Relaxed crystal structures

Al2SnTe (I-42d), relaxed in r2SCAN+rVV10:
{"group": "I-42d", "cell": {"a": 6.21, "c": 12.451}, "sites": [["Al", "8d", 0.2336, 0.25, 0.125], ["Sn", "4a", 0, 0, 0], ["Te", "4b", 0, 0, 0.5]]}

LiAlTe2 (I-42d), relaxed in r2SCAN+rVV10:
{"group": "I-42d", "cell": {"a": 6.351, "c": 11.763}, "sites": [["Li", "4a", 0, 0, 0], ["Al", "4b", 0, 0, 0.5], ["Te", "8d", 0.2669, 0.25, 0.125]]}

KAlTe2 (I-42d), relaxed in r2SCAN+rVV10:
{"group": "I-42d", "cell": {"a": 7.847, "c": 9.137}, "sites": [["K", "4a", 0, 0, 0], ["Al", "4b", 0, 0, 0.5], ["Te", "8d", 0.3338, 0.25, 0.125]]}

CsAlTe2 (I-42d), relaxed in r2SCAN+rVV10:
{"group": "I-42d", "cell": {"a": 8.234, "c": 9.149}, "sites": [["Cs", "4a", 0, 0, 0], ["Al", "4b", 0, 0, 0.5], ["Te", "8d", 0.3574, 0.25, 0.125]]}

LiAlTe2 (R3), relaxed in r2SCAN+rVV10:
{"group": "R3", "cell": {"a": 11.317, "c": 11.42}, "sites": [["Al", "9b", 0.7827, 0.009, 0], ["Li", "9b", 0.3085, 0.1008, 0.6], ["Te", "9b", 0.22, -0.0087, 0.0538], ["Te", "9b", 0.6878, -0.0658, 0.4651]]}

LiAl5Te4 (I-4), relaxed in r2SCAN+rVV10:
{"group": "I-4", "cell": {"a": 9.731, "c": 6.221}, "sites": [["Al", "2a", 0, 0, 0], ["Al", "8g", 0.182, -0.0992, 0.2433], ["Li", "2c", 0, 0.5, 0.25], ["Te", "8g", 0.2, 0.3976, -0.0178]]}

Mg4Al6Te13 (I-43m), relaxed in r2SCAN+rVV10:
{"group": "I-43m", "cell": {"a": 11.907}, "sites": [["Al", "12d", 0.25, 0.5, 0], ["Mg", "8c", 0.1394, 0.1394, 0.1394], ["Te", "24g", 0.1302, 0.1302, 0.3733], ["Te", "2a", 0, 0, 0]]}

NaAlTe2 (R3), relaxed in r2SCAN+rVV10:
{"group": "R3", "cell": {"a": 11.535, "c": 11.716}, "sites": [["Al", "9b", 0.785, 0.0064, 0], ["Na", "9b", 0.2585, 0.0702, 0.5845], ["Te", "9b", 0.215, -0.0069, 0.0511], ["Te", "9b", 0.6682, -0.0723, 0.4629]]}

KAlTe2 (R3), relaxed in r2SCAN+rVV10:
{"group": "R3", "cell": {"a": 12.087, "c": 11.611}, "sites": [["Al", "9b", 0.7942, 0.0084, 0], ["K", "9b", 0.2203, 0.0376, 0.5728], ["Te", "9b", 0.2022, -0.0091, 0.0517], ["Te", "9b", 0.6438, -0.0738, 0.4554]]}

LiAlTe2 (Pna21), relaxed in r2SCAN+rVV10:
{"group": "Pna2_1", "cell": {"a": 7.448, "b": 8.936, "c": 7.151}, "sites": [["Al", "4a", 0.0741, 0.1261, 0], ["Li", "4a", 0.412, 0.1213, 0.4976], ["Te", "4a", 0.0667, 0.1197, 0.3675], ["Te", "4a", 0.4078, 0.1333, 0.8818]]}

Al4SnTe4 (I-4), relaxed in r2SCAN+rVV10:
{"group": "I-4", "cell": {"a": 9.581, "c": 6.072}, "sites": [["Sn", "2a", 0, 0, 0], ["Al", "8g", 0.1956, -0.1012, 0.2569], ["Te", "8g", 0.1863, 0.4031, 0.0046]]}

Al4SnTe4 (I-4), relaxed in r2SCAN:
{"group": "I-4", "cell": {"a": 9.639, "c": 6.12}, "sites": [["Sn", "2a", 0, 0, 0], ["Al", "8g", 0.1947, -0.1013, 0.2562], ["Te", "8g", 0.1888, 0.4021, 0.0007]]}
